Relaxed crystal structures

KSbO2 (C2/c), relaxed in r2SCAN+rVV10:
{"group": "C2/c", "cell": {"a": 7.849, "b": 8.011, "c": 5.6, "beta": 124.7}, "sites": [["K", "4e", 0, 0.6316, 0.25], ["Sb", "4e", 0, 0.1024, 0.25], ["O", "8f", 0.1814, 0.9464, 0.2186]]}

SbSBr (Pnma), relaxed in r2SCAN+rVV10:
{"group": "Pnma", "cell": {"a": 8.329, "b": 3.951, "c": 9.796}, "sites": [["Sb", "4c", 0.12, 0.25, 0.1329], ["S", "4c", 0.3388, 0.25, 0.4534], ["Br", "4c", 0.0132, 0.25, 0.6768]]}

CaSb3S3Br5 (Pm), relaxed in r2SCAN+rVV10:
{"group": "Pm", "cell": {"a": 8.29, "b": 4.003, "c": 9.953, "beta": 89.46}, "sites": [["Ca", "1a", 0.17, 0, 0.14], ["Sb", "1b", 0.9212, 0.5, 0.8385], ["Sb", "1b", 0.3789, 0.5, 0.6107], ["Sb", "1a", 0.6289, 0, 0.3526], ["S", "1a", 0.345, 0, 0.4299], ["S", "1b", 0.6654, 0.5, 0.5217], ["S", "1b", 0.1792, 0.5, 0.9318], ["Br", "1a", 0.8245, 0, 0.0282], ["Br", "1a", 0.0155, 0, 0.6458], ["Br", "1b", 1.0055, 0.5, 0.3034], ["Br", "1b", 0.4722, 0.5, 0.158], ["Br", "1a", 0.5166, 0, 0.7806]]}

SrSb3S3Br5 (P1), relaxed in r2SCAN+rVV10:
{"group": "P1", "cell": {"a": 8.315, "b": 4.088, "c": 10.006, "alpha": 89.59, "beta": 89.14, "gamma": 89.97}, "sites": [["Sr", "1a", 0.172, 0.01, 0.14], ["Sb", "1a", 0.9141, 0.5213, 0.8334], ["Sb", "1a", 0.371, 0.5621, 0.6094], ["Sb", "1a", 0.626, 0.0591, 0.3559], ["S", "1a", 0.3408, 0.029, 0.4305], ["S", "1a", 0.6568, 0.5321, 0.5219], ["S", "1a", 0.1734, 0.5141, 0.9191], ["Br", "1a", 0.8176, 0.0107, 0.0213], ["Br", "1a", 0.0028, 0.016, 0.6425], ["Br", "1a", 0.9873, 0.5082, 0.3078], ["Br", "1a", 0.4759, 0.5041, 0.1581], ["Br", "1a", 0.5068, 0.0096, 0.7772]]}

SnSb3S3Br5 (P1), relaxed in r2SCAN+rVV10:
{"group": "P1", "cell": {"a": 8.434, "b": 4.02, "c": 9.935, "alpha": 89.89, "beta": 89.9, "gamma": 90.15}, "sites": [["Sn", "1a", 0.155, 0.03, 0.13], ["Sb", "1a", 0.916, 0.5237, 0.8294], ["Sb", "1a", 0.3874, 0.5395, 0.6115], ["Sb", "1a", 0.6243, 0.045, 0.3504], ["S", "1a", 0.347, 0.0292, 0.4337], ["S", "1a", 0.6642, 0.5309, 0.5243], ["S", "1a", 0.1714, 0.5255, 0.9269], ["Br", "1a", 0.8285, 0.0227, 0.0254], ["Br", "1a", 0.0122, 0.0249, 0.643], ["Br", "1a", 0.99, 0.522, 0.3018], ["Br", "1a", 0.4916, 0.5222, 0.1617], ["Br", "1a", 0.516, 0.0229, 0.7901]]}

SnSb3S3Br5 (P1), relaxed in r2SCAN+rVV10:
{"group": "P1", "cell": {"a": 8.365, "b": 4.001, "c": 10.108, "alpha": 89.73, "beta": 90.52, "gamma": 88.79}, "sites": [["Sn", "1a", 0.13, 0.02, 0.145], ["Sb", "1a", 0.8861, 0.6087, 0.8446], ["Sb", "1a", 0.3922, 0.5532, 0.6023], ["Sb", "1a", 0.6271, 0.023, 0.3448], ["S", "1a", 0.3474, 0.031, 0.4298], ["S", "1a", 0.6691, 0.5169, 0.5183], ["Br", "1a", 0.1911, 0.5215, 0.9152], ["S", "1a", 0.8539, 0.0471, 0.0163], ["Br", "1a", 0.0151, 0.0146, 0.6501], ["Br", "1a", 0.986, 0.5215, 0.3063], ["Br", "1a", 0.4984, 0.5232, 0.1624], ["Br", "1a", 0.5325, 0.005, 0.7851]]}

Sb2SBr4 (P1), relaxed in r2SCAN+rVV10:
{"group": "P1", "cell": {"a": 6.64, "b": 8.964, "c": 4.145, "alpha": 76.49, "beta": 71.9, "gamma": 66.86}, "sites": [["Sb", "1a", 0.078, 0.258, 0.869], ["Sb", "1a", 0.3179, 0.8071, 0.3349], ["S", "1a", 0.0264, -0.0053, 0.0255], ["Br", "1a", 0.4121, 0.1336, 0.2892], ["Br", "1a", 0.7506, 0.3522, 0.5228], ["Br", "1a", 0.6779, 0.7592, 0.8395], ["Br", "1a", 0.2156, 0.5784, 0.2006]]}

Sb2SeBr4 (P1), relaxed in r2SCAN+rVV10:
{"group": "P1", "cell": {"a": 6.726, "b": 8.432, "c": 8.965, "alpha": 89.72, "beta": 111.05, "gamma": 108.31}, "sites": [["Sb", "1a", 0, 0, 0.003], ["Sb", "1a", 0.0032, 0.4994, 0.0114], ["Sb", "1a", 0.7739, 0.276, 0.5585], ["Sb", "1a", 0.8054, 0.7877, 0.535], ["Se", "1a", 0.1198, 0.8469, 0.8158], ["Se", "1a", 0.126, 0.3512, 0.8194], ["Br", "1a", 0.0092, 0.0727, 0.4431], ["Br", "1a", 0.0203, 0.614, 0.4489], ["Br", "1a", 0.3302, 0.936, 0.2272], ["Br", "1a", 0.3315, 0.4377, 0.2393], ["Br", "1a", 0.5821, 0.4512, 0.6754], ["Br", "1a", 0.5822, 0.9944, 0.67], ["Br", "1a", 0.68, 0.7484, 0.0318], ["Br", "1a", 0.6985, 0.2535, 0.0602]]}

Sb3AsS4Br4 (P1), relaxed in r2SCAN+rVV10:
{"group": "P1", "cell": {"a": 8.315, "b": 3.963, "c": 9.701, "alpha": 90.31, "beta": 90.3, "gamma": 91.17}, "sites": [["As", "1a", 0.103, 0.085, 0.125], ["Sb", "1a", 0.8851, 0.5121, 0.8638], ["Sb", "1a", 0.3898, 0.4597, 0.63], ["Sb", "1a", 0.624, -0.0188, 0.3605], ["S", "1a", 0.3444, -0.0434, 0.45], ["S", "1a", 0.6696, 0.4699, 0.5431], ["S", "1a", 0.1617, 0.4841, 0.9611], ["S", "1a", 0.8451, -0.008, 0.0466], ["Br", "1a", 0.0219, -0.0355, 0.6756], ["Br", "1a", 0.9962, 0.4497, 0.3167], ["Br", "1a", 0.4902, 0.4538, 0.1733], ["Br", "1a", 0.5212, -0.0334, 0.8244]]}

Sb4OS3Br4 (P1), relaxed in r2SCAN:
{"group": "P1", "cell": {"a": 8.526, "b": 4.086, "c": 9.798, "alpha": 89.8, "beta": 89.12, "gamma": 90}, "sites": [["Sb", "1a", 0.12, 0.04, 0.115], ["Sb", "1a", 0.8985, 0.4622, 0.888], ["Sb", "1a", 0.3994, 0.471, 0.648], ["Sb", "1a", 0.6218, -0.027, 0.3783], ["S", "1a", 0.3528, -0.0783, 0.4709], ["S", "1a", 0.6719, 0.4231, 0.556], ["O", "1a", 0.1041, 0.4092, -0.018], ["S", "1a", 0.8434, -0.0839, 0.0607], ["Br", "1a", 0.0486, -0.11, 0.7129], ["Br", "1a", 1.0186, 0.3832, 0.3239], ["Br", "1a", 0.4939, 0.4009, 0.1924], ["Br", "1a", 0.5155, -0.1084, 0.8393]]}

Sb3AsS4Br3Cl (P1), relaxed in r2SCAN:
{"group": "P1", "cell": {"a": 8.471, "b": 4.087, "c": 9.897, "alpha": 90.38, "beta": 89.94, "gamma": 91.14}, "sites": [["As", "1a", 0.103, 0.085, 0.125], ["Sb", "1a", 0.9027, 0.5286, 0.8673], ["Sb", "1a", 0.4088, 0.4961, 0.627], ["Sb", "1a", 0.6253, 0.004, 0.3594], ["S", "1a", 0.3555, 0.9431, 0.4527], ["S", "1a", 0.6792, 0.4558, 0.536], ["S", "1a", 0.1689, 0.4602, 0.9642], ["S", "1a", 0.8542, 0.9747, 0.044], ["Br", "1a", 0.0372, 0.9283, 0.6823], ["Cl", "1a", 0.0023, 0.4078, 0.2946], ["Br", "1a", 0.4971, 0.4189, 0.1774], ["Br", "1a", 0.5354, 0.928, 0.8151]]}

YSb3S4Br4 (Pm), relaxed in r2SCAN:
{"group": "Pm", "cell": {"a": 8.216, "b": 3.887, "c": 10.525, "beta": 87.64}, "sites": [["Y", "1a", 0.165, 0, 0.145], ["Sb", "1b", 0.8996, 0.5, 0.903], ["Sb", "1b", 0.3625, 0.5, 0.6487], ["Sb", "1a", 0.6225, 0, 0.3951], ["S", "1a", 0.3367, 0, 0.4723], ["S", "1b", 0.6662, 0.5, 0.5503], ["S", "1b", 0.183, 0.5, 0.9633], ["S", "1a", 0.8453, 0, 0.06], ["Br", "1a", 0.0407, 0, 0.6902], ["Br", "1b", 0.0127, 0.5, 0.3136], ["Br", "1b", 0.4425, 0.5, 0.1882], ["Br", "1a", 0.5237, 0, 0.8025]]}

Sb3AsS4Br3Cl (P1), relaxed in r2SCAN+rVV10:
{"group": "P1", "cell": {"a": 8.27, "b": 3.965, "c": 9.653, "alpha": 90.32, "beta": 90.11, "gamma": 91.28}, "sites": [["As", "1a", 0.103, 0.085, 0.125], ["Sb", "1a", 0.8863, 0.5026, 0.8605], ["Sb", "1a", 0.3899, 0.4443, 0.6245], ["Sb", "1a", 0.6256, 0.9639, 0.354], ["S", "1a", 0.3442, 0.9415, 0.4432], ["S", "1a", 0.6716, 0.4563, 0.5369], ["S", "1a", 0.1637, 0.4741, 0.9578], ["S", "1a", 0.8452, 0.9813, 0.0438], ["Br", "1a", 0.0227, 0.9532, 0.6699], ["Cl", "1a", 0.9989, 0.4267, 0.3003], ["Br", "1a", 0.4921, 0.4412, 0.1664], ["Br", "1a", 0.5217, 0.9539, 0.8187]]}
